Relaxed structures from a DFT study of W at the coincidence interface of Mo(110) with O-terminated α-quartz SiO2(0001)

They can include metastable forms and reference structures, such as a clean host or a free molecule. Learned potentials proposed many of the starting structures, and made any amorphous part.

A slab (Mo100O72Si30W, net moment 3.5 μB), relaxed in r2SCAN with the first 35 atoms held:
203
Lattice="-5.4572 7.7176 0 -11.8239 -5.1451 0 0 0 35.64" pbc="T T F"
Si -12.531 -2.792 15.338
Si -7.523 -2.19 15.453
Si -14.877 1.474 15.468
Si -10.098 1.715 15.466
Si -5.642 1.717 15.479
Si -8.305 5.784 15.452
O -11.284 -2.181 16.149
O -13.486 1.748 16.289
O -7.02 1.66 16.337
O -9.639 5.588 16.342
O -8.462 -3.113 16.423
O -1.855 1.932 16.425
O -6.837 -1.115 16.478
O -10.925 0.724 16.47
O -9.459 2.805 16.505
O -16.039 1.476 16.639
O -4.506 1.902 16.625
O -7.241 6.363 16.605
Mo -7.851 2.904 17.947
Mo -13.236 3.101 17.922
Mo -7.103 0.399 17.982
Mo -1.542 0.508 18.017
Mo -12.432 0.595 17.952
Mo -11.426 -2.147 18.101
Mo -5.852 -2.061 18.081
Mo -5.995 5.548 18.121
Mo -8.857 -2.112 18.238
Mo -9.684 0.322 18.194
Mo -16.141 3.01 18.227
Mo -5.123 3.145 18.238
Mo -2.332 3.076 18.17
Mo -10.656 3.222 18.189
Mo -8.697 5.745 18.187
Mo -15.092 0.411 18.263
Mo -4.177 0.569 18.258
O -3.885 0.284 6.49
O -6.861 4.26 6.543
O -13.827 -0.553 6.609
O -9.39 -0.783 6.689
O -11.234 -4.004 6.813
O -12.02 2.92 6.924
O -3.336 3.763 7.006
O -8.005 1.275 7.315
O -9.924 -3.287 7.415
O -9.959 5.659 7.542
O -5.912 -2.204 7.769
Si -3.975 -0.5 7.882
Si -8.972 0.088 7.99
O -8.261 2.531 7.991
Si -6.904 3.516 7.964
Si -13.983 -1.16 8.094
Si -11.825 3.932 8.133
Si -10.669 -4.453 8.261
O -5.565 2.691 8.344
O -15.461 1.845 8.548
O -2.563 -0.824 8.641
O -13.083 -2.359 8.65
O -10.207 0.74 8.813
O -4.871 0.251 9.014
O -13.186 4.335 8.969
O -8.114 -0.749 9.073
O -10.797 3.301 9.224
O -7.203 4.451 9.262
O -14.233 -0.262 9.405
O -11.473 -4.1 9.623
Si -5.306 1.69 9.576
Si -7.911 5.781 9.808
Si -7.826 -2.08 9.921
Si -15.125 0.99 9.876
Si -10.45 1.889 9.911
Si -12.439 -2.868 10.034
O -9.355 5.406 10.409
O -6.639 1.544 10.456
O -4.189 2.333 10.561
O -4.632 5.591 10.605
O -6.485 -1.938 10.798
O -11.575 -1.733 10.806
O -11.696 1.452 10.848
O -14.293 1.87 10.944
O -9.183 2.037 10.903
O -9.025 -2.301 10.971
O -1.72 1.794 11.103
O -7.072 6.388 11.055
Si -5.056 -2.098 11.48
Si -7.754 1.778 11.565
Si -3.104 2.328 11.738
Si -5.654 6.101 11.74
Si -10.323 -1.904 11.811
Si -12.939 1.744 11.807
O -4.794 -0.743 12.316
O -16.898 2.283 12.415
O -2.979 3.818 12.371
O -7.73 0.447 12.496
O -7.443 3.04 12.532
O -10.475 4.387 12.545
O -12.765 3.136 12.632
O -10.127 -0.535 12.662
O -10.543 -3.061 12.904
O -13.062 0.549 12.895
O -3.479 1.388 12.994
O -5.821 5.045 12.952
Si -13.954 -0.615 13.542
Si -8.8 -0.183 13.512
Si -4.159 0.045 13.539
Si -11.522 3.65 13.52
Si -10.945 -4.451 13.56
Si -6.674 3.887 13.647
O -8.306 -1.534 14.228
O -13.037 -1.719 14.264
O -3.034 -0.809 14.323
O -10.914 2.356 14.259
O -15.162 2.643 14.403
O -5.639 2.99 14.503
O -12.146 -4.182 14.613
O -5.335 0.403 14.608
O -14.885 0.048 14.709
O -8.981 0.843 14.734
O -7.734 4.464 14.744
O -11.862 4.626 14.753
Mo -11.514 1.796 20.225
Mo -8.726 1.765 20.245
Mo -12.398 -3.367 20.34
Mo -9.655 -3.39 20.313
Mo -13.249 -0.811 20.318
Mo -10.595 -0.781 20.33
Mo -7.818 -0.83 20.332
Mo -5.132 -0.786 20.291
Mo -14.177 1.759 20.282
Mo -6.05 1.795 20.289
Mo -3.265 1.77 20.311
Mo -9.641 4.336 20.303
Mo -12.406 4.378 20.337
Mo -6.947 4.356 20.296
Mo -4.183 4.353 20.349
Mo -5.144 6.934 20.295
Mo -2.355 -0.797 20.371
Mo -8.76 -2.071 22.546
Mo -6.011 -2.094 22.534
Mo -15.112 0.493 22.544
Mo -12.375 0.493 22.549
Mo -9.671 0.498 22.515
Mo -6.934 0.482 22.537
Mo -5.111 3.047 22.549
Mo -13.286 3.06 22.535
Mo -10.553 3.055 22.524
Mo -7.842 3.055 22.535
Mo -8.756 5.638 22.541
Mo -11.469 -2.101 22.568
Mo -4.206 0.488 22.555
Mo -1.474 0.487 22.555
Mo -16.018 3.053 22.554
Mo -2.374 3.068 22.562
Mo -6.017 5.621 22.565
Mo -12.382 -3.37 24.794
Mo -9.651 -3.38 24.786
Mo -13.296 -0.801 24.771
Mo -10.563 -0.803 24.789
Mo -7.84 -0.796 24.758
Mo -5.106 -0.798 24.771
Mo -2.378 -0.791 24.793
Mo -14.205 1.772 24.778
Mo -11.474 1.769 24.762
Mo -8.748 1.774 24.758
Mo -6.021 1.779 24.76
Mo -3.289 1.774 24.782
Mo -12.387 4.343 24.752
Mo -9.657 4.345 24.763
Mo -4.194 4.344 24.782
Mo -6.932 4.354 24.76
Mo -5.104 6.924 24.781
Mo -11.486 -2.084 27.034
Mo -8.74 -2.101 27.014
Mo -6.022 -2.081 27
Mo -15.11 0.486 26.985
Mo -12.391 0.491 27.007
Mo -9.666 0.478 27.021
Mo -6.926 0.486 27.005
Mo -4.206 0.503 27.014
Mo -1.462 0.492 27.038
Mo -7.835 3.049 27.011
Mo -2.357 3.047 27.042
Mo -16.042 3.074 27.042
Mo -13.287 3.051 27.001
Mo -10.57 3.072 27.008
Mo -5.115 3.07 26.99
Mo -8.736 5.642 27.025
Mo -6.012 5.633 27.013
Mo -9.583 -3.338 29.095
Mo -10.543 -0.768 29.084
Mo -7.794 -0.759 29.128
Mo -5.148 -0.83 29.134
Mo -2.405 -0.823 29.086
Mo -13.33 -0.711 29.122
Mo -14.175 1.746 29.139
Mo -11.474 1.814 29.136
Mo -8.747 1.771 29.136
Mo -5.993 1.78 29.146
Mo -3.359 1.766 29.111
Mo -12.401 4.346 29.138
Mo -6.926 4.306 29.143
Mo -9.657 4.35 29.131
W -4.222 4.351 29.118
Mo -5.092 6.827 29.111

A slab (Mo100O72Si30W, net moment 3.5 μB), relaxed in r2SCAN with the first 35 atoms held:
203
Lattice="-5.4572 7.7176 0 -11.8239 -5.1451 0 0 0 35.64" pbc="T T F"
Si -12.531 -2.792 15.338
Si -7.523 -2.19 15.453
Si -14.877 1.474 15.468
Si -10.098 1.715 15.466
Si -5.642 1.717 15.479
Si -8.305 5.784 15.452
O -11.284 -2.181 16.149
O -13.486 1.748 16.289
O -7.02 1.66 16.337
O -9.639 5.588 16.342
O -8.462 -3.113 16.423
O -1.855 1.932 16.425
O -6.837 -1.115 16.478
O -10.925 0.724 16.47
O -9.459 2.805 16.505
O -16.039 1.476 16.639
O -4.506 1.902 16.625
O -7.241 6.363 16.605
Mo -7.851 2.904 17.947
Mo -13.236 3.101 17.922
Mo -7.103 0.399 17.982
Mo -1.542 0.508 18.017
Mo -12.432 0.595 17.952
Mo -11.426 -2.147 18.101
Mo -5.852 -2.061 18.081
Mo -5.995 5.548 18.121
Mo -8.857 -2.112 18.238
Mo -9.684 0.322 18.194
Mo -16.141 3.01 18.227
Mo -5.123 3.145 18.238
Mo -2.332 3.076 18.17
Mo -10.656 3.222 18.189
Mo -8.697 5.745 18.187
Mo -15.092 0.411 18.263
Mo -4.177 0.569 18.258
O -3.886 0.283 6.489
O -6.861 4.26 6.543
O -13.827 -0.553 6.609
O -9.391 -0.783 6.69
O -11.234 -4.005 6.813
O -12.021 2.919 6.925
O -3.335 3.762 7.006
O -8.005 1.275 7.315
O -9.923 -3.288 7.414
O -9.959 5.658 7.542
O -5.912 -2.205 7.769
Si -3.975 -0.501 7.882
Si -8.972 0.088 7.99
O -8.261 2.531 7.991
Si -6.903 3.515 7.964
Si -13.982 -1.161 8.094
Si -11.826 3.932 8.133
Si -10.669 -4.453 8.26
O -5.565 2.69 8.344
O -15.461 1.844 8.548
O -13.082 -2.359 8.65
O -2.563 -0.825 8.64
O -10.207 0.74 8.813
O -4.871 0.25 9.014
O -13.186 4.335 8.969
O -8.114 -0.749 9.074
O -10.797 3.301 9.224
O -7.202 4.45 9.262
O -14.232 -0.262 9.405
O -11.472 -4.1 9.622
Si -5.306 1.69 9.576
Si -7.91 5.78 9.808
Si -7.826 -2.08 9.921
Si -15.125 0.99 9.875
Si -10.45 1.889 9.911
Si -12.438 -2.868 10.034
O -9.354 5.405 10.41
O -6.638 1.544 10.457
O -4.188 2.333 10.56
O -4.631 5.59 10.606
O -6.484 -1.938 10.797
O -11.574 -1.733 10.806
O -11.695 1.451 10.848
O -14.292 1.87 10.943
O -9.182 2.038 10.902
O -9.024 -2.3 10.973
O -1.719 1.794 11.103
O -7.071 6.388 11.053
Si -5.056 -2.099 11.48
Si -7.753 1.778 11.564
Si -3.104 2.328 11.737
Si -5.653 6.101 11.74
Si -10.323 -1.903 11.811
Si -12.938 1.744 11.807
O -4.793 -0.743 12.315
O -16.898 2.283 12.415
O -2.979 3.818 12.371
O -7.73 0.447 12.496
O -7.443 3.039 12.532
O -10.475 4.387 12.546
O -12.765 3.136 12.632
O -10.128 -0.534 12.663
O -10.543 -3.061 12.904
O -13.063 0.549 12.895
O -3.479 1.387 12.994
O -5.822 5.045 12.952
Si -13.954 -0.615 13.542
Si -8.8 -0.183 13.512
Si -4.159 0.045 13.538
Si -11.522 3.65 13.52
Si -10.945 -4.451 13.56
Si -6.674 3.886 13.647
O -8.307 -1.534 14.228
O -13.037 -1.719 14.264
O -3.034 -0.809 14.324
O -10.915 2.356 14.259
O -15.162 2.643 14.403
O -5.639 2.991 14.503
O -12.146 -4.182 14.613
O -5.335 0.403 14.608
O -14.885 0.048 14.709
O -8.981 0.844 14.734
O -7.734 4.464 14.744
O -11.862 4.626 14.753
Mo -11.514 1.796 20.226
Mo -8.725 1.765 20.245
Mo -12.398 -3.367 20.34
Mo -9.656 -3.39 20.313
Mo -13.25 -0.811 20.318
Mo -10.595 -0.781 20.33
Mo -7.818 -0.83 20.333
Mo -5.131 -0.785 20.291
Mo -14.177 1.76 20.282
Mo -6.05 1.796 20.289
Mo -3.265 1.77 20.311
Mo -9.641 4.336 20.303
Mo -12.406 4.379 20.337
Mo -6.946 4.357 20.296
Mo -4.183 4.354 20.349
Mo -5.144 6.935 20.295
Mo -2.355 -0.796 20.371
Mo -8.76 -2.07 22.546
Mo -6.011 -2.094 22.535
Mo -15.112 0.493 22.544
Mo -12.375 0.494 22.547
Mo -9.67 0.498 22.514
Mo -6.933 0.483 22.537
Mo -5.11 3.048 22.549
Mo -13.287 3.061 22.535
Mo -10.553 3.056 22.524
Mo -7.841 3.056 22.535
Mo -8.756 5.638 22.541
Mo -11.469 -2.101 22.568
Mo -4.206 0.488 22.554
Mo -1.474 0.488 22.556
Mo -16.018 3.054 22.555
Mo -2.374 3.069 22.561
Mo -6.016 5.621 22.566
Mo -12.382 -3.369 24.795
Mo -9.651 -3.379 24.785
Mo -13.297 -0.8 24.772
Mo -10.562 -0.802 24.787
Mo -7.84 -0.796 24.757
Mo -5.105 -0.798 24.77
Mo -2.377 -0.792 24.793
Mo -14.205 1.773 24.777
Mo -11.473 1.769 24.76
Mo -8.748 1.775 24.758
Mo -6.021 1.779 24.761
Mo -3.29 1.774 24.783
Mo -12.386 4.343 24.751
Mo -9.656 4.346 24.762
Mo -4.194 4.345 24.788
Mo -6.931 4.354 24.762
Mo -5.104 6.924 24.782
Mo -11.485 -2.084 27.034
Mo -8.739 -2.1 27.014
Mo -6.021 -2.08 27
Mo -15.111 0.488 26.991
Mo -12.391 0.491 27.008
Mo -9.666 0.477 27.02
Mo -6.926 0.488 27.004
Mo -4.205 0.504 27.017
Mo -1.461 0.49 27.041
Mo -7.836 3.05 27.009
W -2.36 3.048 27.039
Mo -16.041 3.075 27.041
Mo -13.287 3.051 27
Mo -10.57 3.072 27.007
Mo -5.115 3.071 26.998
Mo -8.736 5.642 27.025
Mo -6.011 5.631 27.013
Mo -9.582 -3.34 29.096
Mo -10.543 -0.768 29.087
Mo -7.797 -0.764 29.13
Mo -5.153 -0.833 29.133
Mo -2.402 -0.821 29.088
Mo -13.318 -0.702 29.116
Mo -14.168 1.76 29.135
Mo -11.471 1.818 29.134
Mo -8.749 1.772 29.135
Mo -6.006 1.773 29.139
Mo -3.361 1.75 29.109
Mo -12.399 4.349 29.139
Mo -6.929 4.303 29.14
Mo -9.654 4.353 29.133
Mo -4.227 4.361 29.134
Mo -5.082 6.819 29.109

A slab (Mo100O72Si30W, net moment 3.5 μB), relaxed in r2SCAN with the first 35 atoms held:
203
Lattice="-5.4572 7.7176 0 -11.8239 -5.1451 0 0 0 35.64" pbc="T T F"
Si -12.531 -2.792 15.338
Si -7.523 -2.19 15.453
Si -14.877 1.474 15.468
Si -10.098 1.715 15.466
Si -5.642 1.717 15.479
Si -8.305 5.784 15.452
O -11.284 -2.181 16.149
O -13.486 1.748 16.289
O -7.02 1.66 16.337
O -9.639 5.588 16.342
O -8.462 -3.113 16.423
O -1.855 1.932 16.425
O -6.837 -1.115 16.478
O -10.925 0.724 16.47
O -9.459 2.805 16.505
O -16.039 1.476 16.639
O -4.506 1.902 16.625
O -7.241 6.363 16.605
Mo -7.851 2.904 17.947
Mo -13.236 3.101 17.922
Mo -7.103 0.399 17.982
Mo -1.542 0.508 18.017
Mo -12.432 0.595 17.952
Mo -11.426 -2.147 18.101
Mo -5.852 -2.061 18.081
Mo -5.995 5.548 18.121
Mo -8.857 -2.112 18.238
Mo -9.684 0.322 18.194
Mo -16.141 3.01 18.227
Mo -5.123 3.145 18.238
Mo -2.332 3.076 18.17
Mo -10.656 3.222 18.189
Mo -8.697 5.745 18.187
Mo -15.092 0.411 18.263
Mo -4.177 0.569 18.258
O -3.885 0.284 6.49
O -6.86 4.261 6.544
O -13.826 -0.552 6.609
O -9.392 -0.782 6.689
O -11.233 -4.004 6.814
O -12.019 2.919 6.925
O -3.335 3.764 7.005
O -8.005 1.275 7.315
O -9.922 -3.287 7.416
O -9.958 5.659 7.542
O -5.911 -2.204 7.77
Si -3.975 -0.5 7.883
Si -8.972 0.088 7.99
O -8.261 2.531 7.991
Si -6.904 3.516 7.964
Si -13.983 -1.16 8.094
Si -11.825 3.932 8.133
Si -10.669 -4.452 8.261
O -5.565 2.691 8.345
O -15.461 1.845 8.549
O -2.563 -0.825 8.641
O -13.083 -2.359 8.65
O -10.206 0.739 8.815
O -4.871 0.251 9.015
O -13.185 4.334 8.969
O -8.113 -0.75 9.072
O -10.796 3.3 9.224
O -7.203 4.45 9.263
O -14.233 -0.262 9.405
O -11.474 -4.1 9.623
Si -5.306 1.69 9.577
Si -7.911 5.78 9.809
Si -7.826 -2.08 9.921
Si -15.126 0.99 9.876
Si -10.45 1.889 9.911
Si -12.439 -2.867 10.034
O -9.356 5.405 10.41
O -6.639 1.544 10.456
O -4.19 2.334 10.562
O -4.633 5.591 10.605
O -6.486 -1.938 10.798
O -11.575 -1.733 10.807
O -11.696 1.452 10.848
O -14.294 1.87 10.945
O -9.183 2.038 10.904
O -9.025 -2.301 10.971
O -1.721 1.794 11.104
O -7.073 6.387 11.056
Si -5.057 -2.098 11.48
Si -7.754 1.778 11.565
Si -3.105 2.328 11.738
Si -5.654 6.102 11.741
Si -10.323 -1.904 11.811
Si -12.939 1.744 11.807
O -4.794 -0.742 12.315
O -16.899 2.284 12.415
O -2.979 3.818 12.371
O -7.729 0.448 12.497
O -7.443 3.04 12.532
O -10.476 4.388 12.546
O -12.765 3.136 12.632
O -10.127 -0.535 12.662
O -10.543 -3.061 12.904
O -13.062 0.549 12.896
O -3.479 1.388 12.995
O -5.821 5.045 12.953
Si -13.954 -0.615 13.542
Si -8.8 -0.183 13.512
Si -4.159 0.045 13.539
Si -11.522 3.65 13.52
Si -10.945 -4.451 13.56
Si -6.674 3.887 13.648
O -8.306 -1.534 14.227
O -13.037 -1.719 14.263
O -3.034 -0.809 14.323
O -10.914 2.356 14.259
O -15.162 2.643 14.402
O -5.639 2.99 14.503
O -12.146 -4.182 14.613
O -5.335 0.403 14.608
O -14.885 0.047 14.709
O -8.981 0.843 14.734
O -7.734 4.464 14.744
O -11.862 4.626 14.754
Mo -11.515 1.795 20.226
Mo -8.726 1.764 20.245
Mo -12.398 -3.367 20.34
Mo -9.656 -3.391 20.312
Mo -13.25 -0.812 20.318
Mo -10.596 -0.782 20.33
Mo -7.819 -0.831 20.333
Mo -5.132 -0.786 20.291
Mo -14.178 1.759 20.282
Mo -6.05 1.795 20.289
Mo -3.266 1.769 20.311
Mo -9.642 4.335 20.302
Mo -12.406 4.378 20.337
Mo -6.947 4.356 20.296
Mo -4.183 4.353 20.349
Mo -5.145 6.933 20.295
Mo -2.356 -0.797 20.371
Mo -8.761 -2.071 22.546
Mo -6.011 -2.095 22.535
Mo -15.113 0.492 22.545
Mo -12.376 0.492 22.548
Mo -9.671 0.497 22.515
Mo -6.934 0.482 22.537
Mo -5.111 3.047 22.55
Mo -13.287 3.06 22.535
Mo -10.554 3.054 22.524
Mo -7.842 3.054 22.535
Mo -8.757 5.637 22.541
Mo -11.47 -2.101 22.567
Mo -4.207 0.488 22.555
Mo -1.474 0.487 22.554
Mo -16.018 3.053 22.554
Mo -2.375 3.068 22.562
Mo -6.017 5.619 22.564
Mo -12.383 -3.37 24.793
Mo -9.651 -3.38 24.784
Mo -13.298 -0.8 24.773
Mo -10.565 -0.804 24.79
Mo -7.841 -0.797 24.757
Mo -5.107 -0.799 24.769
Mo -2.379 -0.794 24.791
Mo -14.205 1.771 24.778
Mo -11.474 1.768 24.761
Mo -8.748 1.773 24.758
Mo -6.021 1.778 24.762
Mo -3.29 1.774 24.785
Mo -12.387 4.342 24.751
Mo -9.657 4.344 24.763
Mo -4.195 4.344 24.788
Mo -6.932 4.351 24.76
Mo -5.105 6.923 24.781
Mo -11.49 -2.09 27.039
Mo -8.739 -2.1 27.015
Mo -6.022 -2.081 27
Mo -15.114 0.487 26.992
Mo -12.393 0.491 27.009
Mo -9.668 0.475 27.021
Mo -6.927 0.487 27.004
Mo -4.205 0.5 27.015
W -1.461 0.491 27.037
Mo -13.286 3.05 27
Mo -7.835 3.047 27.01
Mo -2.36 3.05 27.042
Mo -16.039 3.075 27.038
Mo -10.57 3.072 27.008
Mo -5.115 3.071 27
Mo -8.736 5.641 27.026
Mo -6.014 5.63 27.011
Mo -9.578 -3.336 29.098
Mo -10.547 -0.769 29.087
Mo -7.795 -0.765 29.131
Mo -5.153 -0.832 29.133
Mo -2.403 -0.826 29.102
Mo -13.321 -0.694 29.113
Mo -3.348 1.745 29.093
Mo -14.167 1.76 29.136
Mo -11.473 1.817 29.136
Mo -8.747 1.77 29.135
Mo -6.004 1.773 29.139
Mo -12.399 4.35 29.141
Mo -9.655 4.349 29.132
Mo -6.928 4.3 29.14
Mo -4.231 4.365 29.136
Mo -5.096 6.833 29.1

A slab (Mo100O72Si30W, net moment 3.5 μB), relaxed in r2SCAN with the first 35 atoms held:
203
Lattice="-5.4572 7.7176 0 -11.8239 -5.1451 0 0 0 35.64" pbc="T T F"
Si -12.531 -2.792 15.338
Si -7.523 -2.19 15.453
Si -14.877 1.474 15.468
Si -10.098 1.715 15.466
Si -5.642 1.717 15.479
Si -8.305 5.784 15.452
O -11.284 -2.181 16.149
O -13.486 1.748 16.289
O -7.02 1.66 16.337
O -9.639 5.588 16.342
O -8.462 -3.113 16.423
O -1.855 1.932 16.425
O -6.837 -1.115 16.478
O -10.925 0.724 16.47
O -9.459 2.805 16.505
O -16.039 1.476 16.639
O -4.506 1.902 16.625
O -7.241 6.363 16.605
Mo -7.851 2.904 17.947
Mo -13.236 3.101 17.922
Mo -7.103 0.399 17.982
Mo -1.542 0.508 18.017
Mo -12.432 0.595 17.952
Mo -11.426 -2.147 18.101
Mo -5.852 -2.061 18.081
Mo -5.995 5.548 18.121
Mo -8.857 -2.112 18.238
Mo -9.684 0.322 18.194
Mo -16.141 3.01 18.227
Mo -5.123 3.145 18.238
Mo -2.332 3.076 18.17
Mo -10.656 3.222 18.189
Mo -8.697 5.745 18.187
Mo -15.092 0.411 18.263
Mo -4.177 0.569 18.258
O -3.885 0.285 6.49
O -6.859 4.261 6.543
O -13.826 -0.553 6.609
O -9.392 -0.782 6.688
O -11.233 -4.002 6.814
O -12.021 2.919 6.925
O -3.335 3.763 7.005
O -8.005 1.275 7.314
O -9.922 -3.285 7.417
O -9.959 5.659 7.541
O -5.911 -2.204 7.77
Si -3.975 -0.5 7.882
Si -8.972 0.088 7.989
O -8.261 2.532 7.99
Si -6.903 3.516 7.964
Si -13.983 -1.16 8.093
Si -11.825 3.932 8.133
Si -10.668 -4.451 8.261
O -5.565 2.691 8.344
O -15.461 1.845 8.548
O -2.563 -0.825 8.641
O -13.083 -2.359 8.65
O -10.206 0.739 8.814
O -4.871 0.251 9.014
O -13.185 4.334 8.97
O -8.113 -0.749 9.071
O -10.796 3.3 9.224
O -7.204 4.45 9.262
O -14.233 -0.261 9.404
O -11.473 -4.1 9.623
Si -5.306 1.69 9.576
Si -7.911 5.78 9.809
Si -7.826 -2.079 9.921
Si -15.125 0.991 9.875
Si -10.45 1.889 9.911
Si -12.439 -2.867 10.034
O -9.355 5.405 10.41
O -6.639 1.544 10.456
O -4.19 2.334 10.562
O -4.632 5.591 10.605
O -6.485 -1.937 10.798
O -11.575 -1.732 10.807
O -11.696 1.452 10.848
O -14.293 1.87 10.944
O -9.183 2.037 10.903
O -9.025 -2.299 10.971
O -1.721 1.794 11.103
O -7.073 6.387 11.055
Si -5.057 -2.098 11.48
Si -7.754 1.778 11.565
Si -3.105 2.328 11.738
Si -5.654 6.101 11.74
Si -10.323 -1.903 11.811
Si -12.939 1.744 11.807
O -4.794 -0.743 12.316
O -16.899 2.283 12.416
O -2.98 3.818 12.371
O -7.73 0.447 12.497
O -7.444 3.04 12.532
O -10.476 4.387 12.545
O -12.765 3.136 12.632
O -10.128 -0.534 12.663
O -10.543 -3.061 12.903
O -13.062 0.549 12.895
O -3.479 1.388 12.994
O -5.821 5.044 12.952
Si -13.954 -0.615 13.542
Si -8.8 -0.183 13.512
Si -4.159 0.045 13.539
Si -11.522 3.65 13.52
Si -10.945 -4.451 13.559
Si -6.674 3.886 13.647
O -8.306 -1.534 14.228
O -13.037 -1.718 14.264
O -3.034 -0.809 14.323
O -10.914 2.356 14.259
O -15.162 2.643 14.403
O -5.639 2.99 14.503
O -12.146 -4.182 14.612
O -5.335 0.403 14.608
O -14.885 0.048 14.709
O -8.981 0.843 14.734
O -7.734 4.464 14.744
O -11.862 4.626 14.753
Mo -11.515 1.795 20.226
Mo -8.726 1.764 20.245
Mo -12.398 -3.368 20.34
Mo -9.656 -3.391 20.313
Mo -13.25 -0.812 20.318
Mo -10.596 -0.782 20.33
Mo -7.819 -0.831 20.332
Mo -5.132 -0.787 20.291
Mo -14.177 1.759 20.282
Mo -6.05 1.795 20.289
Mo -3.265 1.769 20.311
Mo -9.642 4.335 20.302
Mo -12.407 4.378 20.337
Mo -6.947 4.356 20.296
Mo -4.183 4.353 20.349
Mo -5.145 6.934 20.295
Mo -2.355 -0.797 20.371
Mo -8.76 -2.071 22.546
Mo -6.011 -2.094 22.535
Mo -15.113 0.492 22.544
Mo -12.376 0.492 22.548
Mo -9.671 0.498 22.515
Mo -6.934 0.482 22.537
Mo -5.112 3.047 22.549
Mo -13.287 3.06 22.535
Mo -10.553 3.055 22.523
Mo -7.843 3.055 22.535
Mo -8.756 5.637 22.541
Mo -11.469 -2.102 22.568
Mo -4.206 0.488 22.555
Mo -1.474 0.487 22.556
Mo -16.018 3.052 22.554
Mo -2.374 3.068 22.561
Mo -6.017 5.62 22.565
Mo -12.38 -3.37 24.793
Mo -9.65 -3.38 24.785
Mo -13.296 -0.801 24.771
Mo -10.563 -0.803 24.788
Mo -7.84 -0.796 24.757
Mo -5.107 -0.8 24.769
Mo -2.377 -0.792 24.794
Mo -14.205 1.771 24.779
Mo -11.474 1.768 24.762
Mo -8.748 1.774 24.758
Mo -6.022 1.78 24.76
Mo -3.289 1.774 24.78
Mo -12.386 4.343 24.752
Mo -9.657 4.345 24.763
Mo -4.195 4.345 24.787
Mo -6.932 4.353 24.762
Mo -5.105 6.924 24.784
Mo -11.481 -2.084 27.032
Mo -8.739 -2.101 27.014
Mo -6.023 -2.082 27
Mo -15.111 0.486 26.992
Mo -12.389 0.491 27.006
Mo -9.667 0.477 27.021
Mo -6.929 0.487 27.005
Mo -4.211 0.501 27.008
Mo -1.458 0.493 27.048
Mo -13.287 3.048 27
Mo -7.837 3.049 27.01
Mo -2.358 3.048 27.033
Mo -16.039 3.074 27.043
Mo -10.57 3.073 27.008
Mo -5.116 3.073 26.997
Mo -8.737 5.644 27.027
Mo -6.01 5.631 27.016
Mo -9.578 -3.341 29.094
Mo -10.547 -0.771 29.087
Mo -7.794 -0.766 29.133
Mo -5.147 -0.823 29.138
Mo -2.401 -0.808 29.097
Mo -13.327 -0.716 29.114
Mo -14.163 1.75 29.136
Mo -11.474 1.812 29.134
Mo -8.752 1.77 29.134
Mo -6.009 1.776 29.146
W -3.366 1.752 29.083
Mo -6.934 4.303 29.136
Mo -4.223 4.345 29.141
Mo -12.396 4.354 29.138
Mo -9.656 4.353 29.135
Mo -5.083 6.822 29.103
